Relaxed point defects in TiHf2N6Li6 (P-31m)

Each is one defect in a periodic cell, named by the atoms that it adds and removes. Nearby atoms may have rearranged, and its site needn't be the most stable one. Unless it was free, the lattice is the bulk crystal's, which may come from another functional.

One N vacancy (Hf16Li48N47Ti8), relaxed in r2SCAN:
119
Lattice="0 0 10.8075 5.5222 9.5647 0 -11.0443 0 0" pbc="T T T"
Hf -2.782 1.598 0.061
Hf -5.51 3.214 0.066
Hf 0.014 3.168 0.073
Hf -5.509 6.397 0.073
Hf 0.013 6.35 0.066
Hf 2.74 7.967 0.061
N -3.694 0 1.202
N -6.454 1.602 1.196
N -0.918 1.57 1.186
N -9.208 3.149 1.213
N -3.669 3.206 1.202
N -6.442 4.793 1.205
N -0.92 4.772 1.205
N -3.686 6.415 1.213
N 1.854 6.359 1.202
N -0.932 7.962 1.196
N 4.604 7.995 1.186
Li -1.742 0 2.047
Li -7.172 0 2.071
Li -4.665 1.51 2.062
Li 0.866 1.517 2.056
Li -7.418 3.267 2.05
Li -1.876 3.261 2.063
Li -4.501 4.807 2.067
Li 1.022 4.758 2.067
Li -7.399 6.304 2.063
Li -1.895 6.298 2.05
Li -4.657 8.047 2.056
Li 0.857 8.055 2.062
Li -3.625 0 3.35
Li -9.125 0 3.441
Li -0.944 1.629 3.357
Li -6.483 1.657 3.363
Li -9.223 3.124 3.359
Li -3.708 3.146 3.352
Li -6.39 4.78 3.352
Li -0.868 4.785 3.352
Li -3.701 6.44 3.359
Li 1.815 6.419 3.352
Li -0.961 7.908 3.363
Li 4.578 7.936 3.357
N -7.285 0 4.229
N -1.767 0 4.222
N -10.156 1.526 4.221
N -4.639 1.533 4.216
N -1.875 3.25 4.219
N -7.399 3.253 4.228
N -4.527 4.785 4.221
N 0.995 4.779 4.221
N -7.397 6.315 4.219
N -1.877 6.312 4.228
N -4.634 8.039 4.221
N 0.883 8.032 4.216
Ti -5.52 0 5.235
Ti -2.76 4.782 5.238
Ti 2.762 4.783 5.238
Ti 0 0 5.25
Hf -8.279 1.598 5.493
Hf -2.76 1.594 5.472
Hf -5.521 3.19 5.477
Hf 0.001 3.188 5.477
Hf -5.521 6.377 5.477
Hf 0.001 6.375 5.477
Hf -2.757 7.966 5.493
Hf 2.762 7.971 5.472
N -9.196 0 6.616
N -3.673 0 6.603
N -6.443 1.601 6.615
N -0.923 1.601 6.61
N -3.685 3.182 6.605
N 1.836 3.183 6.615
N -6.435 4.782 6.61
N -0.912 4.782 6.61
N -3.686 6.381 6.615
N 1.838 6.382 6.605
N -0.92 7.964 6.615
N 4.599 7.964 6.61
Li -1.74 0 7.448
Li -4.641 1.508 7.441
Li -1.901 3.289 7.445
Li -4.507 4.775 7.448
Li 1.015 4.789 7.448
Li 3.621 6.276 7.445
Li 0.881 8.056 7.441
Li -7.274 0 7.46
Li -10.173 1.498 7.459
Li -7.411 3.274 7.456
Li -1.888 6.29 7.456
Li -4.651 8.067 7.459
Li -3.645 0 8.743
Li -6.431 1.629 8.733
Li -0.961 1.67 8.729
Li -3.714 3.145 8.747
Li 1.8 3.172 8.737
Li -3.723 6.393 8.737
Li 1.809 6.42 8.747
Li -6.483 7.895 8.729
Li -0.909 7.936 8.733
Li -9.164 0 8.784
Li -6.394 4.785 8.757
Li -0.872 4.78 8.757
N -7.314 0 9.644
N -1.788 0 9.596
N -10.155 1.524 9.644
N -4.629 1.535 9.626
N -7.395 3.22 9.619
N -1.887 3.252 9.624
N -4.54 4.777 9.629
N 0.982 4.788 9.629
N -1.873 6.344 9.619
N 3.635 6.313 9.624
N -4.633 8.04 9.644
N 0.893 8.03 9.626
Ti -0.108 0 10.598
Ti -5.51 0 10.678
Ti -2.761 4.729 10.692
Ti 2.761 4.836 10.692
Hf -8.222 1.678 10.782
Hf -2.7 7.887 10.782
